Relaxed surfaces of TiHf2O6 (Pbcn)

Miller indices refer to the conventional cell with roughly a = 14.5 Å, b = 5.6 Å, c = 5.1 Å. A slab's termination, or an adsorbate's site, needn't be the most stable one. Unless it was free, the lattice is the bulk crystal's, which may come from another functional.

A (310) slab (24 Hf, 72 O and 12 Ti atoms), relaxed in r2SCAN:
108
Lattice="5.0962 0 0 0 22.1416 0 0 0 25.0834" pbc="T T F"
O 1.51 0.473 7.087
O 0.946 4.224 7.101
O 1.504 8.053 7.134
O 1.038 11.544 7.087
O 1.603 15.295 7.101
O 1.044 19.124 7.134
Hf 1.346 6.113 7.743
Ti 1.04 9.778 7.736
Hf 1.202 17.183 7.743
Ti 1.508 20.849 7.736
Hf 1.128 2.342 7.783
Hf 1.42 13.413 7.783
O 3.116 5.603 8.239
O 4.471 9.366 8.18
O 4.529 16.673 8.239
O 3.173 20.437 8.18
O 4.452 1.877 8.389
O 3.192 12.948 8.389
O 1.885 10.07 9.388
O 0.664 21.141 9.388
O 2.1 2.68 9.477
O 0.436 6.386 9.487
O 0.448 13.751 9.477
O 2.113 17.457 9.487
Hf 3.684 9.246 9.991
Hf 3.96 20.316 9.991
Ti 3.813 1.881 10.091
Hf 3.764 5.47 10.101
Ti 3.831 12.952 10.091
Hf 3.881 16.541 10.101
O 3.121 0.131 10.287
O 2.889 7.405 10.307
O 4.524 11.202 10.287
O 4.755 18.475 10.307
O 4.705 3.699 10.355
O 2.939 14.77 10.355
O 0.325 1.414 11.109
O 2.025 4.975 11.145
O 0.264 8.797 11.143
O 2.223 12.485 11.109
O 0.523 16.045 11.145
O 2.284 19.868 11.143
Ti 1.238 3.282 11.325
Ti 1.31 14.353 11.325
Hf 1.221 7.05 11.446
Hf 1.132 10.797 11.364
Hf 1.327 18.121 11.446
Hf 1.416 21.867 11.364
O 2.846 2.332 11.893
O 2.79 9.707 11.907
O 4.799 13.403 11.893
O 4.854 20.778 11.907
O 4.601 6.046 12.031
O 3.044 17.117 12.031
O 0.496 3.365 13.052
O 2.052 14.436 13.052
O 2.251 7.08 13.19
O 0.242 10.776 13.176
O 0.298 18.151 13.19
O 2.306 21.847 13.176
Hf 3.875 2.361 13.637
Hf 3.769 13.432 13.637
Hf 3.68 9.686 13.719
Hf 3.964 20.757 13.719
Ti 3.858 6.13 13.758
Ti 3.787 17.201 13.758
O 4.832 0.615 13.941
O 3.071 4.437 13.939
O 2.812 11.685 13.941
O 4.573 15.508 13.939
O 4.771 7.998 13.974
O 2.873 19.069 13.974
O 0.391 5.712 14.729
O 2.157 16.783 14.729
O 2.207 2.007 14.776
O 1.976 9.281 14.796
O 0.341 13.078 14.776
O 0.573 20.351 14.796
Hf 1.332 3.942 14.982
Ti 1.283 7.531 14.993
Hf 1.216 15.013 14.982
Ti 1.265 18.602 14.993
Hf 1.412 0.166 15.093
Hf 1.136 11.237 15.093
O 4.661 3.026 15.596
O 2.996 6.732 15.607
O 2.984 14.096 15.596
O 4.648 17.802 15.607
O 4.433 10.413 15.695
O 3.212 21.484 15.695
O 0.644 7.535 16.694
O 1.904 18.606 16.694
O 1.981 3.809 16.844
O 0.567 14.88 16.844
O 0.625 0.046 16.903
O 1.923 11.117 16.903
Hf 3.75 3.299 17.341
Hf 3.968 7.07 17.301
Ti 3.588 10.705 17.347
Hf 3.894 14.37 17.341
Hf 3.676 18.141 17.301
Ti 4.056 21.775 17.347
O 3.592 1.358 17.95
O 4.052 12.429 17.95
O 4.151 5.188 17.983
O 3.586 8.938 17.996
O 3.494 16.259 17.983
O 4.058 20.009 17.996
